Relaxed point defects in CuHf6N4 (R-3m)

Each is one defect in a periodic cell, named by the atoms that it adds and removes. Nearby atoms may have rearranged, and its site needn't be the most stable one. Unless it was free, the lattice is the bulk crystal's, which may come from another functional.

One N vacancy (Cu9Hf54N35), relaxed in r2SCAN:
98
Lattice="-3.2079 3.7042 16.9758 -8.0198 -4.6303 16.9758 -1.604 -0.9261 33.9517" pbc="T T T"
N -1.602 -0.925 5.861
Hf -3.215 -1.856 7.207
Hf -1.603 0.935 7.209
N -1.6 -0.924 11.094
Hf -3.203 -1.849 12.349
Hf -1.611 0.925 12.384
N -4.811 -2.777 13.59
N -3.205 0.013 13.656
Hf -6.406 -3.698 14.892
Hf -4.816 -0.948 14.905
Hf -1.63 -0.941 14.988
Hf -3.202 1.85 15.066
Cu -7.76 -4.48 16.969
Cu -6.223 -1.987 16.962
Cu -3.374 -1.948 16.968
Cu -4.769 0.631 16.971
Hf -3.173 -0.009 18.973
Hf -4.806 -2.775 19.053
N -3.215 1.861 20.248
N -6.42 -3.707 20.298
N -4.812 -0.916 20.301
N -1.637 -0.945 20.317
Hf -8.016 -4.628 21.558
Hf -6.429 -1.841 21.596
Hf -3.192 -1.843 21.603
Hf -4.811 0.926 21.556
N -8.009 -2.797 22.86
N -4.81 -2.777 22.86
N -6.394 0.005 22.86
N -3.227 0.004 22.863
Hf -6.413 -3.702 24.215
Hf -7.988 -0.943 24.226
Hf -4.812 -0.93 24.218
Hf -1.637 -0.945 24.231
Hf -3.199 1.848 24.185
Hf -8.017 -4.629 26.706
Hf -6.41 -1.854 26.713
Hf -3.211 -1.854 26.719
Hf -4.81 0.92 26.702
N -8.023 -2.787 28.076
N -4.813 -2.779 28.087
N -6.41 -0.006 28.069
N -3.209 -0.002 28.084
Hf -8.022 -0.935 29.334
Hf -6.414 -3.703 29.369
Hf -4.802 -0.934 29.377
Hf -1.618 -0.934 29.376
Hf -3.212 1.847 29.36
N -8.02 -4.631 30.647
N -9.635 -1.87 30.63
N -6.406 -1.869 30.642
N -4.799 0.922 30.632
N -3.214 -1.855 30.7
Hf -6.437 0.007 31.88
Hf -8.029 -2.755 31.976
Hf -3.207 0.006 32.042
Hf -4.822 -2.784 32.061
Cu -8.041 -0.691 33.938
Cu -5.046 -0.741 33.947
Cu -9.411 -3.861 33.982
Cu -6.669 -3.85 33.979
Hf -3.205 -1.851 35.825
Hf -9.596 -1.874 35.93
Hf -6.435 -1.871 35.925
Hf -4.803 0.96 35.948
Hf -8.018 -4.629 36.118
N -4.799 -2.771 37.214
N -3.203 -0.011 37.224
N -8.016 -2.732 37.279
N -6.408 -0.005 37.276
Hf -9.655 -3.682 38.528
Hf -6.377 -3.682 38.519
Hf -4.811 -0.925 38.532
Hf -8.017 -0.943 38.572
N -9.635 -1.834 39.836
N -6.401 -1.835 39.836
N -4.818 0.907 39.839
Hf -8.019 -2.742 41.202
Hf -6.419 0.002 41.194
Hf -9.626 -3.706 43.692
Hf -6.415 -3.704 43.686
Hf -8.019 -0.92 43.689
Hf -4.816 -0.922 43.678
N -8.03 -4.636 45.039
N -6.418 -1.844 45.045
N -9.633 -1.851 45.052
N -4.814 0.926 45.06
Hf -8.028 -2.775 46.31
Hf -6.418 0.012 46.353
N -9.645 -3.705 47.606
N -8.03 -0.909 47.618
Hf -9.608 -1.872 48.952
Cu -11.257 -2.515 50.958
Hf -9.629 -3.669 52.906
Hf -8.045 -0.933 52.901
N -9.582 -1.872 54.255
Hf -11.224 -2.817 55.504
Hf -11.23 -2.779 60.668
